Relaxed point defects in CuSi (Immm)

Each is one defect in a periodic cell, named by the atoms that it adds and removes. Nearby atoms may have rearranged, and its site needn't be the most stable one. Unless it was free, the lattice is the bulk crystal's, which may come from another functional.

Ni in place of one Cu atom (Cu29NiSi30), relaxed in PBEsol:
60
Lattice="6.2809 5.408 6.0376 -6.2809 5.408 6.0376 -6.2809 -5.408 6.0376" pbc="T T T"
Cu -3.772 -1.805 3.838
Cu -3.773 1.81 3.837
Cu -1.257 1.81 3.806
Cu 1.265 1.81 3.806
Si -5.025 0.002 4.843
Si 0.004 0.003 4.767
Si -2.503 3.608 4.837
Si 0.004 3.602 4.841
Si 2.511 3.608 4.836
Si -5.02 -3.614 4.855
Si -2.51 0.003 4.853
Si -5.02 3.618 4.855
Si -7.531 0.003 7.241
Si -5.022 0.003 7.241
Si -2.517 0.003 7.245
Si 0.004 0.003 7.189
Si -2.51 3.608 7.235
Si 0.004 3.606 7.239
Si 2.519 3.608 7.234
Si -7.523 -3.678 7.258
Si -5.032 -3.678 7.258
Si -7.522 3.682 7.258
Si -5.032 3.682 7.259
Cu -6.277 -1.818 8.227
Cu -3.772 -1.815 8.248
Cu -6.277 1.823 8.228
Cu -3.772 1.82 8.249
Cu -1.251 1.798 8.251
Cu 1.26 1.798 8.25
Ni -6.277 5.41 8.267
Cu -3.732 5.409 8.297
Cu -1.244 5.411 8.258
Cu 1.253 5.41 8.258
Cu 3.74 5.409 8.297
Cu -10.042 0.002 9.849
Cu -2.512 0.002 9.849
Cu -7.538 3.603 9.844
Cu -5.016 3.603 9.844
Cu -7.529 0.002 9.858
Cu -5.025 0.002 9.857
Cu -2.5 3.603 9.875
Cu 0.004 3.597 9.862
Cu -2.5 7.218 9.874
Cu 0.004 7.224 9.862
Si -8.784 1.804 10.874
Si -6.276 1.811 10.879
Si -3.769 1.804 10.874
Si -1.252 1.795 10.893
Si -3.764 5.411 10.89
Si -1.248 5.411 10.881
Si -1.253 9.026 10.893
Si -8.791 1.804 13.272
Si -6.277 1.806 13.276
Si -3.762 1.805 13.272
Si -3.756 5.41 13.282
Cu -7.532 3.615 14.287
Cu -5.021 3.614 14.288
Cu -2.5 3.593 14.286
Cu -2.5 7.228 14.286
Cu -6.277 5.41 15.886
